Relaxed surfaces of ScTiN2 (C2/m)

Miller indices refer to the conventional cell with roughly a = 10.2 Å, b = 3.1 Å, c = 5.4 Å, beta = 100.0°. A slab's termination, or an adsorbate's site, needn't be the most stable one. Unless it was free, the lattice is the bulk crystal's, which may come from another functional.

A (31-1) slab (16 N, 8 Sc and 8 Ti atoms), relaxed in r2SCAN:
32
Lattice="6.1641 0 0 -3.0813 6.1487 0 0 0 21.5233" pbc="T T F"
N 0.006 0.01 7.475
Sc 4.637 1.522 7.49
N 0.087 3.087 7.526
N 2.974 3.079 7.473
Sc -1.543 4.637 7.502
N 0.004 6.147 7.531
Ti 1.552 1.574 7.693
Ti 1.508 4.588 7.666
N 4.631 1.542 9.626
N 1.488 4.617 9.615
Ti 3.077 0.018 9.68
N 1.553 1.547 9.654
Ti -0.02 3.084 9.727
Sc 3.111 3.085 9.698
N -1.467 4.619 9.662
Sc -3.062 6.146 9.695
Ti 1.579 1.534 11.796
Sc 4.611 1.533 11.826
Ti -1.519 4.6 11.843
Sc 1.539 4.621 11.829
N 0.071 0.001 11.908
N 0.006 3.071 11.869
N 3.091 3.076 11.897
N -0.056 6.148 11.861
Ti 0.006 3.044 13.83
Ti 0.05 0.03 13.857
N 1.471 1.531 13.997
Sc 3.086 3.096 14.033
N -1.527 4.619 13.992
N 1.552 4.608 14.048
Sc 0.02 6.13 14.021
N 4.749 1.539 14.05

A (31-1) slab with H added as an adsorbate (1 H, 16 N, 8 Sc and 8 Ti atoms), relaxed in r2SCAN with the first 16 atoms held:
33
Lattice="6.1641 0 0 -3.0813 6.1487 0 0 0 21.5233" pbc="T T F"
N 0.006 0.01 6.225
Sc 4.637 1.522 6.24
N 2.974 3.079 6.223
N 0.087 3.087 6.276
Sc -1.543 4.637 6.252
N 0.004 6.147 6.281
Ti 1.552 1.574 6.443
Ti 1.508 4.588 6.416
Ti 3.077 0.018 8.43
N 1.553 1.547 8.404
N 4.631 1.542 8.376
Sc 3.111 3.085 8.448
N -1.467 4.619 8.412
N 1.488 4.617 8.365
Sc -3.062 6.146 8.445
Ti -0.02 3.084 8.477
Ti 1.555 1.517 10.547
N 3.024 0.005 10.623
Sc 4.617 1.53 10.585
N 0.003 3.088 10.614
Ti -1.537 4.642 10.622
Sc 1.557 4.643 10.596
N 0.082 0.005 10.65
N 3.092 3.086 10.655
Ti 0.033 3.084 12.566
N 1.469 1.554 12.741
N -1.482 4.583 12.663
Ti 0.017 0.133 12.816
N 4.743 1.547 12.804
Sc 3.088 3.118 12.804
N 1.488 4.568 12.774
Sc -0.003 6.122 12.811
H -2.909 5.943 14.542

A (31-1) slab with H added as an adsorbate (1 H, 16 N, 8 Sc and 8 Ti atoms), relaxed in r2SCAN with the first 16 atoms held:
33
Lattice="6.1641 0 0 -3.0813 6.1487 0 0 0 21.5233" pbc="T T F"
N 0.006 0.01 6.225
Sc 4.637 1.522 6.24
N 2.974 3.079 6.223
N 0.087 3.087 6.276
Sc -1.543 4.637 6.252
N 0.004 6.147 6.281
Ti 1.552 1.574 6.443
Ti 1.508 4.588 6.416
Ti 3.077 0.018 8.43
N 1.553 1.547 8.404
N 4.631 1.542 8.376
Sc 3.111 3.085 8.448
N -1.467 4.619 8.412
N 1.488 4.617 8.365
Sc -3.062 6.146 8.445
Ti -0.02 3.084 8.477
N 3.02 0.002 10.62
Ti 1.59 1.537 10.571
Sc 4.595 1.533 10.588
N 0 3.083 10.607
Ti -1.511 4.602 10.609
Sc 1.542 4.622 10.606
N -3.007 6.142 10.647
N 3.086 3.067 10.662
Ti 0.059 0.031 12.592
N 1.422 1.527 12.616
Ti 0.004 3.048 12.566
N 4.828 1.533 12.713
N -1.527 4.624 12.751
N 1.546 4.598 12.82
Sc 3.115 0.038 12.969
Sc 3.082 3.04 12.956
H 3.065 1.53 14.441

A (31-1) slab with H added as an adsorbate (1 H, 16 N, 8 Sc and 8 Ti atoms), relaxed in r2SCAN with the first 16 atoms held:
33
Lattice="6.1641 0 0 -3.0813 6.1487 0 0 0 21.5233" pbc="T T F"
N 0.006 0.01 6.225
Sc 4.637 1.522 6.24
N 2.974 3.079 6.223
N 0.087 3.087 6.276
Sc -1.543 4.637 6.252
N 0.004 6.147 6.281
Ti 1.552 1.574 6.443
Ti 1.508 4.588 6.416
Ti 3.077 0.018 8.43
N 1.553 1.547 8.404
N 4.631 1.542 8.376
Sc 3.111 3.085 8.448
N -1.467 4.619 8.412
N 1.488 4.617 8.365
Sc -3.062 6.146 8.445
Ti -0.02 3.084 8.477
Ti 1.575 1.532 10.524
Sc 4.62 1.53 10.553
N 0.007 3.066 10.607
N 3.09 3.086 10.649
Ti -1.519 4.597 10.581
Sc 1.532 4.62 10.556
N -3.016 6.143 10.644
N -0.048 6.146 10.607
Ti 0.114 0.078 12.584
Ti -0.055 3.005 12.562
Sc 3.054 0.022 12.722
Sc 3.135 3.056 12.747
N 1.476 1.539 12.767
N 4.741 1.538 12.803
N -1.525 4.618 12.766
N 1.556 4.612 12.945
H 1.561 4.623 13.973

A (31-1) slab with OH added as an adsorbate (1 H, 16 N, 1 O, 8 Sc and 8 Ti atoms), relaxed in r2SCAN with the first 16 atoms held:
34
Lattice="6.1641 0 0 -3.0813 6.1487 0 0 0 21.5233" pbc="T T F"
N 0.006 0.01 6.225
Sc 4.637 1.522 6.24
N 2.974 3.079 6.223
N 0.087 3.087 6.276
Sc -1.543 4.637 6.252
N 0.004 6.147 6.281
Ti 1.552 1.574 6.443
Ti 1.508 4.588 6.416
Ti 3.077 0.018 8.43
N 1.553 1.547 8.404
N 4.631 1.542 8.376
Sc 3.111 3.085 8.448
N -1.467 4.619 8.412
N 1.488 4.617 8.365
Sc -3.062 6.146 8.445
Ti -0.02 3.084 8.477
N 3.02 0 10.618
Ti 1.595 1.536 10.565
Sc 4.592 1.532 10.59
N 0 3.083 10.604
Ti -1.514 4.6 10.612
Sc 1.54 4.622 10.608
N -3.008 6.139 10.644
N 3.086 3.068 10.662
Ti 0.066 0.032 12.585
N 1.424 1.527 12.6
Ti 0.005 3.051 12.558
N 4.852 1.532 12.709
N -1.528 4.621 12.761
N 1.544 4.601 12.828
Sc 3.111 0.04 13.003
Sc 3.072 3.036 12.985
O 3.018 1.526 14.607
H 3.816 1.536 15.145

A (31-1) slab with OH added as an adsorbate (1 H, 16 N, 1 O, 8 Sc and 8 Ti atoms), relaxed in r2SCAN with the first 16 atoms held:
34
Lattice="6.1641 0 0 -3.0813 6.1487 0 0 0 21.5233" pbc="T T F"
N 0.006 0.01 6.225
Sc 4.637 1.522 6.24
N 2.974 3.079 6.223
N 0.087 3.087 6.276
Sc -1.543 4.637 6.252
N 0.004 6.147 6.281
Ti 1.552 1.574 6.443
Ti 1.508 4.588 6.416
Ti 3.077 0.018 8.43
N 1.553 1.547 8.404
N 4.631 1.542 8.376
Sc 3.111 3.085 8.448
N -1.467 4.619 8.412
N 1.488 4.617 8.365
Sc -3.062 6.146 8.445
Ti -0.02 3.084 8.477
Ti 1.59 1.521 10.563
Sc 4.591 1.518 10.601
N 0.002 3.078 10.619
Ti -1.487 4.624 10.61
Sc 1.532 4.635 10.607
N -0.064 6.145 10.564
N 0.076 0.003 10.663
N 3.087 3.067 10.654
Ti 0.087 0.041 12.61
Ti 0.011 3.042 12.576
N 1.471 1.531 12.681
N -1.523 4.616 12.709
N 4.801 1.55 12.775
Sc 3.087 3.091 12.814
N 1.566 4.583 12.794
Sc 0.055 6.117 13.182
O 3.007 0.239 15.068
H 3.387 0.16 15.939
